Relaxed point defects in NaBSi3O8 (P-1)

Each is one defect in a periodic cell, named by the atoms that it adds and removes. Nearby atoms may have rearranged, and its site needn't be the most stable one. Unless it was free, the lattice is the bulk crystal's, which may come from another functional.

B in place of one Si atom (B17Na16O128Si47, charge -1), loosely relaxed in r2SCAN+rVV10:
208
Lattice="1.2633 -7.3316 -12.1059 -4.9065 5.5752 -12.1515 14.8233 -0.0392 -0.0041" pbc="T T T"
B 9.3 -1.308 -22.93
B 1.825 -1.236 -22.922
O 10.308 -0.851 -21.949
O 2.851 -0.785 -21.945
O -1.945 -2.52 -21.712
O 5.46 -2.54 -21.725
Si 10.328 -0.637 -20.352
Si 2.894 -0.604 -20.344
Si -2.154 -2.363 -20.121
Si 5.254 -2.38 -20.13
O 4.433 -0.985 -19.88
O -2.974 -0.973 -19.85
O 2.651 0.896 -19.822
O 10.052 0.865 -19.848
O 1.871 -1.634 -19.621
O 9.28 -1.643 -19.629
O 4.416 -3.573 -19.483
O 11.82 -3.592 -19.478
Si 0.756 -2.783 -19.47
Si 8.169 -2.792 -19.473
O -0.72 -2.107 -19.406
O 6.692 -2.113 -19.421
Na -1.471 0.662 -19.129
Na 5.992 0.556 -19.019
O 1.132 -3.659 -18.183
O 8.541 -3.662 -18.181
O 0.799 1.004 -18.218
O 8.218 0.974 -18.226
Na 3.359 -3.239 -17.402
Na 10.774 -3.241 -17.408
O 2.651 -0.562 -16.995
O 10.068 -0.577 -16.982
B 0.622 -4.074 -16.857
B 8.039 -4.084 -16.851
Si 1.173 0.125 -16.935
Si 8.591 0.106 -16.932
O -2.472 0.915 -16.944
O 4.93 0.886 -16.931
B -2.464 2.389 -16.919
B 4.946 2.353 -16.868
O 0.072 -1.035 -16.776
O 7.476 -1.041 -16.76
O 6.724 -3.56 -16.539
O -0.695 -3.549 -16.546
O 4.908 -1.695 -16.541
O 12.323 -1.714 -16.54
Si 4.084 -0.302 -16.277
Si 11.514 -0.311 -16.285
Si 6.434 -2.056 -16.038
Si -0.968 -2.04 -16.05
O 1.635 -3.608 -15.885
O 9.054 -3.61 -15.877
O 5.943 2.814 -15.872
O -1.458 2.875 -15.929
O 4.226 -5.319 -15.659
O 1.125 1.124 -15.659
O 8.544 1.125 -15.667
O 11.626 -5.336 -15.643
O 11.305 -0.157 -14.689
O 3.873 -0.14 -14.688
O -0.943 -1.852 -14.447
O 6.457 -1.873 -14.436
Si 1.671 -3.39 -14.287
Si 9.08 -3.408 -14.276
Si 5.965 2.999 -14.267
Si -1.427 3.062 -14.324
Si 4.006 -5.157 -14.066
Si 0.914 1.281 -14.066
Si 8.335 1.273 -14.069
Si 11.423 -5.179 -14.047
O 3.198 -3.76 -13.815
O 10.608 -3.781 -13.784
O 1.394 -1.875 -13.83
O 8.797 -1.902 -13.789
O 0.101 2.687 -13.826
O 7.509 2.663 -13.795
O 5.69 4.512 -13.785
O 8.038 -4.42 -13.557
O -2.472 2.057 -13.603
O 0.636 -4.401 -13.548
B 0.081 -1.38 -13.471
B 7.474 -1.385 -13.473
O 4.939 1.976 -13.531
O 10.583 -6.375 -13.402
O 3.158 -6.343 -13.419
Si 6.918 -5.563 -13.396
Si 14.343 -5.586 -13.393
O 5.443 -4.885 -13.358
O 0.065 0.095 -13.411
O 7.482 0.085 -13.435
Si 3.814 0.819 -13.383
Si 11.259 0.856 -13.422
O 9.774 1.525 -13.361
O 12.862 -4.91 -13.34
O 2.349 1.537 -13.349
Na 9.07 4.225 -12.953
Na 12.208 -2.267 -12.885
Na 1.628 4.247 -12.938
Na 4.73 -2.356 -12.74
O 3.863 4.65 -12.168
O -3.533 4.686 -12.179
O 14.717 -6.459 -12.105
O 7.281 -6.418 -12.095
O -0.374 -1.836 -12.147
O 6.995 -1.794 -12.139
O 4.153 -0.088 -12.115
O 11.649 0.002 -12.123
Na 6.366 0.421 -11.351
Na 9.516 -6.009 -11.305
Na 2.082 -5.735 -11.324
Na -0.892 0.334 -11.259
O 8.842 -3.351 -10.905
O -1.695 3.125 -10.94
O 5.725 3.101 -10.935
Si -3.163 3.821 -10.887
Si 4.245 3.773 -10.882
O 0.551 4.618 -10.865
O 8.008 4.551 -10.88
O 1.54 -3.298 -10.818
Si 0.074 -2.67 -10.834
Si 7.363 -2.664 -10.846
O 3.6 -1.958 -10.772
O 11.116 -1.881 -10.84
B 3.618 -0.538 -10.758
B 11.125 -0.412 -10.8
O 13.746 -3.856 -10.686
O 6.241 -3.792 -10.693
O 3.142 2.616 -10.728
O 10.54 2.635 -10.733
O 12.892 -6.351 -10.475
O 5.424 -6.26 -10.494
O 11.124 -4.454 -10.483
O 2.328 0.091 -10.479
O 9.802 0.106 -10.511
O 0.575 2.017 -10.498
O 7.977 1.964 -10.486
O 3.63 -4.322 -10.431
Si 10.28 -3.079 -10.198
B 2.871 -3.041 -10.167
Si -0.262 3.401 -10.23
Si 7.164 3.363 -10.229
Si 12.657 -4.83 -9.992
Si 5.121 -4.745 -9.983
Si 2.097 1.605 -10.007
Si 9.515 1.609 -10.012
O 4.664 0.021 -9.812
O 12.117 0.068 -9.81
O -0.161 -1.605 -9.616
O 7.334 -1.642 -9.586
O 2.685 -2.918 -8.703
O 10.064 -2.933 -8.601
O -0.46 3.537 -8.631
O 6.958 3.524 -8.633
O 5.247 -4.635 -8.372
O 12.641 -4.649 -8.386
O 2.125 1.823 -8.408
O 9.547 1.796 -8.409
Si 4.72 0.238 -8.222
Si 12.153 0.246 -8.208
Si -0.317 -1.483 -8.016
Si 7.089 -1.492 -7.997
O -1.141 -0.088 -7.724
O 6.267 -0.099 -7.742
O 4.454 1.758 -7.743
O 11.868 1.75 -7.71
O 3.698 -0.754 -7.458
O 11.115 -0.771 -7.488
B 6.23 -4.156 -7.393
B 13.645 -4.176 -7.403
O 13.66 -2.708 -7.356
Si 2.597 -1.944 -7.444
B 3.141 2.286 -7.435
B 10.548 2.272 -7.421
O 6.249 -2.684 -7.349
Si 10.001 -1.92 -7.332
O 1.125 -1.23 -7.326
O 8.526 -1.235 -7.279
Na 0.419 1.435 -6.878
Na 7.803 1.442 -6.89
O 2.932 -2.786 -6.102
O 10.029 1.845 -6.096
O 2.632 1.867 -6.106
O 10.372 -2.789 -6.038
Na 12.594 -2.38 -5.267
Na 5.146 -2.328 -5.32
O 4.484 0.319 -4.861
O 11.885 0.298 -4.854
Si 3.006 0.996 -4.817
Si 10.409 0.981 -4.803
O -0.655 1.787 -4.8
O 6.765 1.776 -4.794
O 1.886 -0.143 -4.656
O 9.302 -0.173 -4.638
O 1.123 -2.666 -4.445
O 8.535 -2.693 -4.418
O 6.732 -0.813 -4.413
O 14.139 -0.835 -4.414
Si 5.918 0.585 -4.148
Si 13.325 0.563 -4.149
Si 0.852 -1.164 -3.938
Si 8.258 -1.187 -3.924
O 5.712 0.747 -2.553
O 13.12 0.729 -2.554
O 0.877 -0.963 -2.336
O 8.279 -0.984 -2.322
O 3.202 -1.007 -1.669
B 1.884 -0.48 -1.354
B 9.288 -0.516 -1.341
